Relaxed surfaces of WRe2N (P3m1)

Miller indices refer to the conventional cell with roughly a = 2.8 Å, c = 7.2 Å. A slab's termination, or an adsorbate's site, needn't be the most stable one. Unless it was free, the lattice is the bulk crystal's, which may come from another functional.

A (0001) slab (4 N, 8 Re and 4 W atoms), relaxed in r2SCAN with the first 6 atoms held:
16
Lattice="2.8304 0 0 0 4.9024 0 0 0 29.1519" pbc="T T F"
Re 0 1.634 13.157
Re 1.415 4.085 13.157
N 1.415 0.817 14.576
N 0 3.268 14.576
W 0 1.634 15.992
W 1.415 4.085 15.992
N 1.415 0.589 7.636
W 0 1.583 8.651
W 1.415 3.979 8.792
Re 1.415 0.812 11.034
Re 0 3.284 11.09
Re 1.415 0.858 18.202
Re 0 3.241 18.278
Re 0 1.57 20.332
Re 1.415 4.111 20.415
N 0 3.143 21.422

A (0001) slab (2 N, 4 Re and 2 W atoms), relaxed in r2SCAN with the first 4 atoms held:
8
Lattice="2.8304 0 0 -1.4152 2.4512 0 0 0 27.7333" pbc="T T F"
Re 1.415 0.817 11.053
Re 0 1.634 13.157
N 1.415 0.817 14.576
W 0 1.634 15.992
N 1.415 0.817 7.619
W 0 1.634 8.679
Re 1.415 0.817 18.283
Re 0 1.634 20.337
